Relaxed structures from a DFT study of an O vacancy holding one H in amorphous In-Ga-Zn oxide (In:Ga:Zn = 2:3:1)

They can include metastable forms and reference structures, such as a clean host or a free molecule. Learned potentials proposed many of the starting structures, and made any amorphous part.

A periodic cell (Ga36HIn24O101Zn12, charge -1), relaxed in HSE06:
174
Lattice="12.9499 0 0 0 12.9499 0 0 0 12.9499" pbc="T T T"
In 11.698 3.048 0.106
O 0.221 6.868 0.211
O 0.446 1.661 0.27
O 8.029 6.479 0.38
Zn 9.949 10.342 0.44
Ga 0.03 12.797 0.362
O 6.283 8.821 0.617
O 5.237 0.892 0.748
Zn 9.691 5.638 0.831
O 6.609 11.433 0.899
O 1.413 11.758 1.053
In 6.637 5.262 1.345
O 3.04 5.529 1.45
O 2.642 2.422 1.522
O 9.412 11.965 1.474
In 3.002 0.236 1.602
O 10.244 2.092 1.578
Ga 8.49 2.55 1.65
In 12.163 8.32 1.595
O 5.533 3.502 1.742
O 12.699 4.034 1.658
Ga 7.703 12.499 1.842
In 1.026 5.63 1.876
O 1.872 8.502 1.862
O 12.033 12.618 1.935
O 10.478 6.897 2.036
In 3.872 7.721 2.103
Ga 6.549 9.883 2.121
O 8.385 4.304 2.243
O 10.155 9.574 2.23
O 7.548 1.214 2.517
Zn 5.647 1.575 2.587
In 0.8 2.433 2.632
O 5.601 6.532 2.581
In 3.669 3.941 2.726
Ga 10.904 0.875 2.751
O 4.854 9.553 2.77
O 7.689 8.497 3.046
O 0.105 6.926 3.148
Ga 9.495 8.134 3.138
In 0.567 11.605 3.098
O 4.227 12.503 3.09
O 12.752 9.592 3.239
Ga 9.538 11.109 3.221
O 1.623 0.547 3.287
O 7.549 11.246 3.33
O 12.083 1.917 3.741
O 1.649 4.119 3.68
Zn 11.462 6.034 3.665
Ga 1.458 8.614 3.752
Ga 3.968 10.808 3.773
O 4.435 2.186 3.947
Ga 6.708 7.17 3.884
O 10.13 12.738 4.023
Ga 8.548 4.273 4.134
O 3.039 7.656 4.063
O 2.162 10.541 4.154
Zn 3.191 0.794 4.516
O 8.107 6.101 4.463
O 9.255 2.525 4.605
O 4.346 4.817 4.569
O 10.584 7.597 4.608
O 10.326 4.903 4.691
O 9.9 10.108 4.707
O 6.981 3.463 4.83
In 11.2 3.02 5.23
Ga 5.179 3.329 5.213
In 11.801 9.353 5.184
O 12.523 11.638 5.175
Zn 6.768 11.743 5.181
O 5.771 7.634 5.349
O 4.944 10.956 5.306
Ga 1.539 4.197 5.573
In 3.916 6.569 5.56
O 0.733 8.587 5.6
Ga 10.978 12.686 5.689
Ga 7.86 2.072 5.78
Ga 9.451 6.602 5.765
O 6.761 0.609 5.854
O 2.54 2.766 6.061
O 12.68 4.191 6.132
O 1.955 5.905 6.209
O 2.824 12.929 6.191
O 8.58 8.193 6.293
In 1.333 11.488 6.322
Ga 9.295 9.984 6.443
O 11.177 1.375 6.525
O 7.466 10.398 6.536
Ga 6.781 8.452 6.656
Ga 1.036 7.36 6.918
O 9.94 11.767 6.896
O 5.386 2.962 6.968
Ga 4.258 10.69 6.963
O 11.034 9.412 7.208
Ga 2.495 1.483 7.374
O 9.681 5.968 7.442
O 2.564 10.24 7.4
Zn 5.682 0.823 7.544
O 8.421 2.593 7.467
O 4.445 6.136 7.548
O 12.329 6.839 7.634
O 5.307 9.243 7.57
Ga 12.274 4.949 7.807
Ga 5.05 4.434 8.025
O 0.224 11.784 8.076
O 5.147 11.868 8.074
In 10.201 1.957 8.343
O 6.962 7.436 8.281
Zn 6.658 10.706 8.272
O 2.035 7.7 8.441
In 11.277 11.188 8.435
Ga 8.666 6.89 8.641
O 4.002 1.238 8.664
O 11.141 3.825 8.761
O 0.828 4.611 8.782
O 7.142 0.831 8.948
O 3.544 3.958 8.943
O 6.615 4.419 8.983
In 4.969 7.766 9.008
Ga 11.56 7.924 9.002
Ga 7.304 2.691 9.128
In 2.524 5.759 9.149
O 10.737 0.202 9.24
In 1.069 0.453 9.207
O 9.711 8.364 9.287
In 1.989 9.684 9.431
O 12.622 9.349 9.617
O 7.82 10.839 9.731
Zn 4.146 12.437 9.695
H 12.643 1.594 9.846
Zn 0.435 3.158 9.988
Ga 3.841 2.553 10.072
O 8.912 2.853 10.127
O 3.961 9.215 10.107
O 2.325 11.8 10.053
O 8.616 5.94 10.238
O 4.476 6.163 10.269
Ga 7.35 12.581 10.308
O 11.663 6.535 10.35
Ga 9.117 9.72 10.404
In 10.306 4.751 10.481
O 10.608 10.833 10.5
O 2.046 2.079 10.593
O 5.651 2.471 10.597
In 6.586 5.702 10.667
O 5.668 12.338 11.007
Ga 10.678 12.8 11.027
O 1.868 6.08 11.143
O 6.479 7.861 11.072
O 8.736 0.082 11.424
Ga 12.426 10.147 11.37
O 12.568 4.17 11.466
Ga 0.076 5.97 11.489
O 1.335 9.724 11.607
Ga 8.988 1.943 11.725
O 12.365 12.097 11.723
O 10.779 1.542 11.872
In 4.856 9.078 11.975
O 3.54 3.443 12.078
Zn 2.364 11.433 12.065
In 3.64 5.593 12.228
O 8.857 9.294 12.151
O 5.76 4.991 12.423
O 2.948 0.393 12.49
Ga 2.232 2.115 12.495
O 10.078 4.306 12.517
In 5.543 2.744 12.641
Ga 7.587 8.047 12.557
O 4.081 10.828 12.786
Ga 5.272 12.219 12.793
O 7.739 2.517 12.915
O 3.665 7.648 12.908
Zn 1.763 8.299 12.857
O 11.693 9.548 12.928

A periodic cell (Ga36HIn24O101Zn12, charge +1), relaxed in r2SCAN:
174
Lattice="12.9499 0 0 0 12.9499 0 0 0 12.9499" pbc="T T T"
O 7.904 6.396 0.142
In 11.554 3.163 0.222
O 0.297 6.919 0.209
Zn 10.165 10.553 0.395
O 0.2 1.699 0.505
O 6.317 8.818 0.609
Ga 12.789 12.805 0.614
O 5.015 0.782 0.674
Zn 9.549 5.652 0.813
O 6.704 11.412 0.987
O 1.306 11.74 1.072
In 6.508 5.175 1.183
O 3.075 5.503 1.372
In 2.94 0.213 1.493
O 2.539 2.461 1.487
In 12.165 8.354 1.533
O 10.107 2.066 1.57
Ga 8.337 2.53 1.569
O 5.413 3.393 1.606
O 9.48 12.06 1.605
O 12.533 4.159 1.788
In 1.058 5.615 1.82
O 1.98 8.565 1.866
O 10.443 6.883 1.952
Ga 7.757 12.486 1.974
In 3.944 7.734 2.075
Ga 6.625 9.838 2.146
O 8.224 4.287 2.211
O 10.235 9.623 2.215
O 11.988 12.606 2.248
O 7.427 1.223 2.523
Zn 5.512 1.435 2.501
O 5.633 6.475 2.538
In 0.747 2.452 2.695
In 3.649 3.931 2.716
Ga 10.765 0.913 2.845
O 4.935 9.539 2.836
O 7.743 8.436 3.022
O 4.264 12.505 3.002
O 0.132 6.94 3.099
Ga 9.559 8.156 3.086
O 12.819 9.564 3.222
In 0.62 11.576 3.18
O 1.646 0.564 3.26
Ga 9.644 11.113 3.294
O 7.63 11.166 3.383
Zn 11.478 5.953 3.499
O 1.63 4.216 3.634
Ga 1.431 8.42 3.695
O 12.022 1.958 3.753
Ga 4.054 10.832 3.803
O 4.426 2.164 3.927
Ga 6.73 7.118 3.854
O 3.078 7.571 4.022
Ga 8.484 4.268 4.094
O 10.04 12.774 4.179
O 2.261 10.722 4.288
Zn 3.226 0.697 4.397
O 9.286 2.518 4.417
O 10.644 7.579 4.534
O 4.434 4.754 4.56
O 10.273 4.919 4.585
O 8.068 6.057 4.557
O 9.934 10.092 4.804
O 7.028 3.416 5.082
In 11.189 3.088 5.224
Ga 5.221 3.244 5.197
In 11.873 9.343 5.181
Zn 6.909 11.552 5.183
O 12.565 11.619 5.226
O 5.829 7.668 5.335
O 5.025 11.015 5.362
Ga 1.393 4.357 5.526
In 3.994 6.522 5.537
O 0.837 8.618 5.532
Ga 8.056 1.921 5.636
Ga 9.588 6.526 5.694
Ga 11.066 12.699 5.742
O 6.973 0.474 5.76
O 2.116 2.782 5.977
O 12.535 4.452 6.042
O 3.053 0.138 6.198
O 2.011 5.957 6.201
In 1.512 11.614 6.244
O 11.248 1.434 6.508
O 8.759 8.054 6.54
Ga 9.435 10.012 6.598
O 7.58 10.303 6.619
Ga 6.883 8.397 6.668
Ga 1.152 7.456 6.89
O 4.903 2.618 6.964
Ga 4.33 10.743 7.029
Ga 3.049 1.786 7.103
O 10.074 11.831 7.052
O 8.636 2.473 7.337
O 11.183 9.476 7.255
Zn 6.033 0.57 7.405
O 10.015 5.883 7.402
O 2.624 10.331 7.426
O 4.494 5.933 7.505
O 12.42 7.058 7.559
O 5.386 9.257 7.601
Ga 12.039 5.204 7.715
O 0.416 12.217 7.912
Ga 4.908 4.234 8.126
O 6.977 7.273 8.225
O 5.207 11.961 8.169
O 2.264 7.758 8.345
In 10.432 1.937 8.383
Zn 6.651 10.6 8.385
Ga 8.799 6.955 8.465
In 11.59 11.3 8.463
O 0.692 4.825 8.639
O 2.92 1.143 8.799
Ga 7.588 2.689 8.87
O 3.298 3.821 8.882
O 11.316 3.798 8.863
In 4.978 7.672 8.947
Ga 11.633 8.121 8.894
O 7.072 0.919 9.027
In 2.474 5.772 9.036
O 6.444 4.082 9.09
O 9.755 8.411 9.241
O 11.3 0.383 9.407
O 12.78 9.498 9.501
In 2.136 9.671 9.463
In 1.209 0.121 9.646
O 7.996 10.91 9.627
Zn 0.166 3.512 9.911
Zn 4.368 12.74 9.919
O 9.011 2.894 10.02
O 8.631 5.871 10.001
O 4.055 9.117 10.102
O 2.719 11.675 10.14
Ga 3.19 2.511 10.165
O 4.497 6.019 10.162
O 11.676 6.686 10.262
Ga 7.466 12.571 10.311
Ga 9.242 9.77 10.396
O 10.723 10.892 10.393
In 10.35 4.84 10.522
O 1.264 2.091 10.618
In 6.652 5.708 10.625
O 4.781 1.716 10.659
H 0.205 11.873 10.688
O 1.839 6.156 11.03
O 6.508 7.852 11.025
O 5.886 12.094 11.086
Ga 10.711 12.929 11.116
O 8.832 0.216 11.346
Ga 12.468 10.258 11.338
Ga 0.055 6.162 11.45
O 12.391 4.388 11.544
O 1.372 9.73 11.622
Ga 9.003 2.123 11.705
O 10.813 1.777 11.774
O 3.122 3.451 11.917
In 4.894 9.099 11.966
In 3.574 5.606 12.131
Zn 2.365 11.403 12.125
O 5.654 4.771 12.238
O 8.893 9.408 12.154
O 2.535 0.471 12.384
O 11.633 11.997 12.425
In 5.273 2.595 12.494
O 9.835 4.258 12.512
Ga 7.637 8.11 12.498
Ga 1.858 2.175 12.58
O 7.573 2.448 12.811
O 11.691 9.384 12.764
Ga 5.399 12.094 12.845
O 3.701 7.637 12.868
Zn 1.81 8.352 12.884
O 4.079 10.834 12.88

A periodic cell (Ga36HIn24O101Zn12, charge +1), relaxed in HSE06:
174
Lattice="12.9499 0 0 0 12.9499 0 0 0 12.9499" pbc="T T T"
In 11.56 3.153 0.208
O 7.895 6.404 0.177
O 0.284 6.922 0.213
Zn 10.145 10.514 0.401
O 0.208 1.69 0.486
O 6.32 8.838 0.597
Ga 12.821 12.796 0.604
O 5.008 0.781 0.67
Zn 9.545 5.663 0.818
O 6.693 11.42 1.007
O 1.329 11.741 1.095
In 6.5 5.175 1.188
O 3.054 5.489 1.368
In 2.933 0.224 1.501
O 2.539 2.452 1.484
In 12.154 8.35 1.543
O 10.11 2.06 1.566
Ga 8.345 2.529 1.564
O 5.4 3.403 1.595
O 9.481 12.035 1.591
O 12.569 4.132 1.743
In 1.047 5.608 1.803
O 1.977 8.546 1.873
O 10.444 6.894 1.966
Ga 7.77 12.48 1.975
In 3.937 7.745 2.086
Ga 6.613 9.841 2.144
O 8.209 4.277 2.214
O 10.238 9.615 2.229
O 12.003 12.602 2.228
O 7.428 1.217 2.499
Zn 5.511 1.439 2.494
O 5.635 6.495 2.522
In 0.747 2.454 2.679
In 3.634 3.926 2.706
Ga 10.79 0.908 2.828
O 4.923 9.555 2.835
O 7.738 8.445 3.025
O 4.249 12.514 3
O 0.132 6.923 3.088
Ga 9.552 8.16 3.1
O 12.827 9.556 3.223
In 0.626 11.575 3.182
O 1.633 0.576 3.253
Ga 9.651 11.112 3.291
O 7.644 11.167 3.384
Zn 11.464 5.988 3.529
O 1.623 4.202 3.631
O 12.019 1.978 3.732
Ga 1.41 8.375 3.691
Ga 6.728 7.122 3.849
Ga 4.047 10.848 3.812
O 4.426 2.178 3.921
O 3.08 7.58 4.028
Ga 8.483 4.274 4.092
O 10.064 12.772 4.158
O 2.26 10.774 4.312
Zn 3.212 0.715 4.389
O 9.278 2.535 4.434
O 4.426 4.767 4.533
O 8.071 6.064 4.544
O 10.633 7.591 4.549
O 10.27 4.922 4.593
O 9.953 10.101 4.806
O 7.021 3.428 5.078
In 11.188 3.087 5.208
Ga 5.215 3.267 5.184
In 11.884 9.364 5.186
Zn 6.914 11.544 5.181
O 12.574 11.625 5.226
O 5.832 7.651 5.337
O 5.024 11.015 5.367
Ga 1.383 4.35 5.522
In 3.988 6.515 5.528
O 0.818 8.584 5.52
Ga 8.047 1.946 5.647
Ga 9.575 6.532 5.702
Ga 11.066 12.697 5.736
O 6.999 0.475 5.764
O 2.091 2.784 6.002
O 12.525 4.438 6.048
O 3.053 0.161 6.194
O 2.005 5.955 6.18
In 1.521 11.645 6.249
O 11.216 1.441 6.493
O 8.752 8.061 6.532
Ga 9.442 10.004 6.593
O 7.586 10.298 6.625
Ga 6.883 8.389 6.667
O 4.879 2.68 6.947
Ga 1.137 7.435 6.887
Ga 4.334 10.73 7.033
O 10.089 11.818 7.042
Ga 3.068 1.802 7.097
O 11.191 9.483 7.258
Zn 6.113 0.501 7.422
O 8.612 2.472 7.355
O 9.991 5.886 7.404
O 2.622 10.35 7.43
O 4.494 5.954 7.497
O 12.409 7.046 7.569
O 5.384 9.244 7.601
Ga 12.041 5.193 7.72
O 0.412 12.238 7.903
Ga 4.895 4.257 8.122
O 6.982 7.286 8.233
O 5.221 11.937 8.175
O 2.232 7.75 8.348
In 10.418 1.95 8.368
Zn 6.66 10.572 8.393
Ga 8.796 6.942 8.481
In 11.596 11.314 8.462
O 0.691 4.83 8.646
O 2.945 1.16 8.793
Ga 7.576 2.696 8.89
O 11.304 3.801 8.867
O 3.3 3.851 8.905
In 4.976 7.66 8.938
Ga 11.637 8.12 8.9
O 7.082 0.917 9.053
O 6.429 4.086 9.091
In 2.457 5.784 9.066
O 9.76 8.398 9.242
O 11.228 0.379 9.381
O 12.785 9.495 9.512
In 2.139 9.671 9.461
In 1.254 0.117 9.625
O 7.992 10.895 9.647
Zn 0.169 3.51 9.915
Zn 4.39 12.749 9.924
O 9.002 2.892 10.03
O 8.619 5.858 10.014
O 4.04 9.077 10.105
O 2.743 11.667 10.126
Ga 3.198 2.525 10.166
O 4.491 6.026 10.166
O 11.673 6.682 10.274
Ga 7.483 12.559 10.327
Ga 9.253 9.76 10.392
O 10.735 10.876 10.386
In 10.347 4.842 10.528
O 1.286 2.088 10.605
In 6.637 5.7 10.625
H 0.206 11.933 10.624
O 4.779 1.732 10.676
O 6.498 7.83 11.039
O 1.835 6.148 11.052
O 5.902 12.118 11.101
Ga 10.731 12.93 11.109
Ga 12.458 10.251 11.348
O 8.849 0.198 11.357
O 12.393 4.383 11.538
Ga 0.047 6.154 11.459
O 1.359 9.748 11.626
Ga 9.003 2.099 11.699
O 10.811 1.768 11.779
O 3.122 3.452 11.925
In 4.886 9.071 11.963
In 3.573 5.601 12.139
O 8.897 9.379 12.141
Zn 2.382 11.404 12.114
O 5.653 4.776 12.243
O 2.533 0.461 12.396
O 11.705 11.989 12.376
In 5.269 2.597 12.503
O 9.867 4.279 12.517
Ga 7.628 8.101 12.501
Ga 1.865 2.166 12.571
O 7.587 2.451 12.808
O 11.69 9.383 12.782
O 4.098 10.816 12.848
O 3.7 7.627 12.884
Zn 1.805 8.353 12.887
Ga 5.399 12.091 12.852

A periodic cell (Ga36HIn24O101Zn12, charge +1), relaxed in r2SCAN:
174
Lattice="12.9499 0 0 0 12.9499 0 0 0 12.9499" pbc="T T T"
O 7.892 6.344 0.081
O 0.267 6.996 0.204
In 11.555 3.199 0.322
Ga 0.31 12.901 0.319
Zn 9.995 10.441 0.492
O 0.235 1.89 0.602
O 6.351 8.803 0.61
O 4.957 0.751 0.673
Zn 9.494 5.553 0.807
O 6.737 11.386 1.022
O 1.51 11.613 1.123
In 6.489 5.173 1.166
O 3.088 5.543 1.337
O 9.971 1.964 1.37
In 2.984 0.21 1.549
O 2.591 2.463 1.593
Ga 8.243 2.507 1.55
O 5.437 3.366 1.591
In 12.171 8.383 1.592
O 9.476 12.036 1.6
O 12.07 12.512 1.711
O 12.42 4.341 1.919
In 1.092 5.744 1.921
O 10.363 6.845 1.881
O 1.952 8.528 1.887
Ga 7.749 12.467 2.038
In 3.929 7.725 2.083
O 8.198 4.257 2.205
Ga 6.628 9.783 2.168
O 10.142 9.544 2.267
Ga 10.76 0.655 2.442
O 7.382 1.198 2.543
Zn 5.48 1.455 2.536
O 5.632 6.492 2.499
In 3.699 3.988 2.716
In 0.76 2.502 2.843
O 4.931 9.537 2.831
O 0.005 7.013 3.105
Ga 9.492 8.016 3.078
O 7.692 8.391 3.086
In 0.531 11.628 3.089
O 4.296 12.512 3.066
O 1.618 0.523 3.255
Zn 11.452 5.767 3.285
O 12.787 9.634 3.25
O 11.832 1.843 3.385
Ga 9.592 11.004 3.356
O 7.632 11.142 3.43
O 1.744 4.384 3.563
Ga 1.549 8.697 3.764
Ga 4.057 10.817 3.807
Ga 6.671 7.044 3.906
O 4.392 2.179 3.959
O 10.187 12.659 4.007
Ga 8.452 4.204 4.118
O 3.089 7.639 4.056
O 2.246 10.616 4.199
Zn 3.217 0.693 4.393
O 9.246 2.489 4.467
O 4.615 4.829 4.486
O 10.267 4.861 4.527
O 10.599 7.526 4.516
O 8.056 6.011 4.561
H 0.592 2.68 4.862
O 9.946 10.059 4.876
In 11.285 2.991 5.011
O 6.956 3.374 5.109
In 11.837 9.216 5.169
Zn 6.901 11.554 5.244
O 12.601 11.672 5.212
Ga 5.112 3.257 5.286
O 5.786 7.623 5.381
O 4.996 11.057 5.381
Ga 1.322 4.24 5.477
In 3.906 6.451 5.541
O 0.838 8.703 5.591
Ga 8.016 1.935 5.695
Ga 9.611 6.441 5.676
Ga 11.044 12.68 5.661
O 7.022 0.43 5.87
O 2.747 3.265 6.126
O 12.468 4.414 6.084
O 1.912 5.943 6.137
O 2.849 0.242 6.181
In 1.452 11.601 6.284
O 11.264 1.408 6.413
O 8.75 7.995 6.581
Ga 9.423 9.973 6.64
O 7.575 10.269 6.65
Ga 6.868 8.358 6.686
Ga 1.14 7.44 6.872
O 10.071 11.832 7.02
Ga 3.053 1.832 7.141
O 5.027 2.516 7.081
Ga 4.346 10.745 7.052
O 11.175 9.462 7.287
O 8.628 2.486 7.391
O 10.025 5.871 7.412
O 2.637 10.36 7.428
Zn 6.026 0.648 7.495
O 4.432 5.876 7.526
O 12.42 7.074 7.589
O 5.393 9.274 7.614
Ga 12.016 5.204 7.706
O 0.477 12.034 8.114
Ga 4.914 4.186 8.162
O 5.185 11.983 8.206
In 10.478 1.975 8.285
O 6.936 7.251 8.255
O 2.275 7.768 8.333
Ga 8.788 6.974 8.446
Zn 6.655 10.622 8.415
In 11.539 11.291 8.449
O 0.676 4.83 8.656
O 2.807 1.162 8.805
O 11.318 3.806 8.889
In 4.894 7.687 8.903
Ga 11.616 8.121 8.917
Ga 7.636 2.708 8.956
O 3.344 3.833 9.011
In 2.462 5.757 9.026
O 7.072 0.955 9.128
O 6.445 4.072 9.157
O 11.396 0.427 9.312
O 9.739 8.455 9.26
In 2.114 9.709 9.447
O 12.721 9.543 9.563
O 8.033 10.948 9.628
In 1.085 0.198 9.765
Zn 0.132 3.557 9.96
O 8.637 5.891 9.991
Zn 4.331 12.69 9.957
O 9.076 2.871 10.084
O 4.052 9.195 10.077
Ga 3.119 2.485 10.21
O 4.491 6.093 10.188
O 11.654 6.723 10.296
O 2.581 11.737 10.251
Ga 9.251 9.811 10.42
Ga 7.533 12.604 10.365
In 10.323 4.822 10.532
O 10.731 10.977 10.525
In 6.642 5.746 10.601
O 4.64 1.599 10.748
O 1.225 2.146 10.674
Ga 10.866 0.007 11.039
O 1.823 6.147 11.035
O 6.533 7.891 11.016
O 5.939 12.09 11.104
O 8.962 0.192 11.361
Ga 12.5 10.231 11.378
Ga 0.04 6.187 11.47
O 12.341 4.431 11.599
O 1.371 9.685 11.605
O 12.673 12.248 11.572
O 10.95 1.713 11.808
Ga 9.115 2.102 11.791
In 4.93 9.084 11.934
O 3.139 3.474 11.964
In 3.575 5.634 12.126
O 5.647 4.764 12.216
O 8.921 9.36 12.163
Zn 2.414 11.292 12.206
O 2.189 0.502 12.523
In 5.301 2.583 12.481
O 9.791 4.149 12.506
Ga 7.646 8.073 12.497
Ga 1.877 2.336 12.722
O 7.537 2.365 12.765
O 3.709 7.675 12.863
Zn 1.818 8.331 12.894
O 11.727 9.691 12.941
O 4.153 10.814 12.866
Ga 5.459 12.081 12.86

A periodic cell (Ga36HIn24O101Zn12, charge +1), relaxed in HSE06:
174
Lattice="12.9499 0 0 0 12.9499 0 0 0 12.9499" pbc="T T T"
O 7.837 6.314 0.04
O 0.269 6.997 0.195
In 11.559 3.19 0.3
Ga 0.306 12.897 0.319
Zn 10.001 10.394 0.487
O 0.231 1.883 0.583
O 6.369 8.815 0.582
O 4.936 0.74 0.678
Zn 9.444 5.54 0.772
O 6.725 11.387 1.048
O 1.516 11.631 1.136
In 6.462 5.155 1.182
O 3.069 5.535 1.349
O 9.962 1.944 1.352
Ga 8.241 2.491 1.543
In 2.968 0.226 1.558
O 2.57 2.461 1.597
O 5.407 3.362 1.597
In 12.207 8.4 1.604
O 9.484 12 1.596
O 12.085 12.515 1.723
O 12.43 4.33 1.878
In 1.078 5.753 1.924
O 10.31 6.813 1.858
O 1.938 8.491 1.906
Ga 7.77 12.446 2.048
In 3.917 7.71 2.104
O 8.172 4.238 2.2
Ga 6.626 9.771 2.155
O 10.169 9.519 2.268
Ga 10.769 0.657 2.435
O 7.376 1.179 2.518
Zn 5.474 1.439 2.546
O 5.638 6.499 2.496
In 3.673 3.979 2.725
In 0.742 2.513 2.838
O 4.93 9.541 2.815
O 12.888 6.992 3.065
Ga 9.492 7.994 3.053
O 7.695 8.39 3.067
In 0.538 11.646 3.111
O 4.278 12.527 3.072
Zn 11.411 5.729 3.218
O 1.61 0.54 3.253
O 12.811 9.649 3.268
Ga 9.62 10.991 3.347
O 11.811 1.877 3.357
O 7.66 11.133 3.438
O 1.727 4.39 3.56
Ga 1.602 8.767 3.787
Ga 4.076 10.828 3.803
Ga 6.679 7.05 3.901
O 4.391 2.191 3.965
O 10.216 12.649 3.991
Ga 8.455 4.201 4.109
O 3.111 7.662 4.077
O 2.269 10.617 4.177
Zn 3.195 0.718 4.4
O 9.241 2.493 4.476
O 4.587 4.831 4.491
O 10.265 4.851 4.516
O 8.057 6.006 4.546
O 10.575 7.521 4.505
H 0.552 2.687 4.83
O 10.006 10.073 4.873
In 11.287 2.991 5.004
O 6.958 3.384 5.104
In 11.843 9.152 5.157
Zn 6.91 11.56 5.246
O 12.656 11.742 5.226
Ga 5.122 3.27 5.279
O 5.804 7.618 5.381
O 5.001 11.047 5.384
Ga 1.312 4.26 5.474
In 3.914 6.458 5.552
O 0.835 8.68 5.58
Ga 8.013 1.95 5.702
Ga 9.601 6.439 5.668
Ga 11.058 12.681 5.652
O 7.023 0.443 5.872
O 2.696 3.251 6.123
O 12.466 4.405 6.092
O 1.922 5.953 6.133
O 2.851 0.271 6.194
O 11.242 1.417 6.4
In 1.443 11.678 6.357
O 8.761 8.008 6.561
Ga 9.449 9.964 6.621
O 7.597 10.269 6.644
Ga 6.884 8.366 6.679
Ga 1.127 7.431 6.874
O 10.092 11.819 7
O 5.016 2.561 7.075
Ga 4.352 10.728 7.056
Ga 3.058 1.858 7.158
O 11.196 9.471 7.288
O 8.614 2.486 7.401
O 10.003 5.869 7.403
O 2.63 10.396 7.441
Zn 6.031 0.649 7.494
O 4.44 5.905 7.538
O 12.399 7.071 7.574
O 5.404 9.268 7.625
Ga 12.026 5.202 7.708
Ga 4.913 4.217 8.18
O 6.965 7.265 8.239
O 5.195 11.978 8.196
O 0.458 12.086 8.17
In 10.467 1.987 8.266
O 2.221 7.772 8.348
Zn 6.678 10.638 8.393
Ga 8.799 6.964 8.451
In 11.531 11.306 8.454
O 0.68 4.857 8.669
O 2.844 1.172 8.818
O 11.315 3.806 8.881
In 4.976 7.677 8.947
Ga 11.626 8.128 8.914
Ga 7.63 2.71 8.966
O 3.337 3.853 9.011
In 2.465 5.783 9.045
O 7.065 0.959 9.135
O 6.443 4.077 9.17
O 11.288 0.413 9.287
O 9.747 8.45 9.253
In 2.131 9.69 9.455
O 12.726 9.547 9.571
O 8.024 10.945 9.652
In 1.151 0.19 9.809
Zn 0.137 3.563 9.955
O 8.635 5.886 10.002
Zn 4.356 12.705 9.961
O 9.067 2.881 10.086
O 4.05 9.146 10.088
Ga 3.129 2.508 10.216
O 4.504 6.077 10.2
O 11.66 6.722 10.289
O 2.613 11.719 10.257
Ga 9.26 9.809 10.41
Ga 7.537 12.61 10.373
In 10.326 4.818 10.519
O 10.733 10.973 10.529
O 1.234 2.141 10.656
In 6.655 5.709 10.653
O 4.641 1.625 10.769
Ga 10.852 0.013 11.028
O 1.828 6.145 11.048
O 6.511 7.865 11.004
O 5.947 12.123 11.124
O 8.955 0.199 11.372
Ga 12.51 10.232 11.377
Ga 0.038 6.185 11.468
O 12.334 4.433 11.585
O 1.38 9.684 11.608
O 12.672 12.251 11.566
O 10.946 1.711 11.801
Ga 9.115 2.11 11.788
In 4.917 9.058 11.946
O 3.117 3.477 11.969
In 3.569 5.623 12.136
O 8.932 9.32 12.142
O 5.625 4.746 12.238
Zn 2.422 11.283 12.221
O 2.185 0.499 12.521
In 5.299 2.571 12.501
O 9.803 4.139 12.488
Ga 7.639 8.058 12.47
Ga 1.873 2.329 12.722
O 7.534 2.379 12.762
O 4.168 10.797 12.848
O 3.716 7.656 12.888
Zn 1.821 8.311 12.894
O 11.751 9.681 12.944
Ga 5.458 12.074 12.873
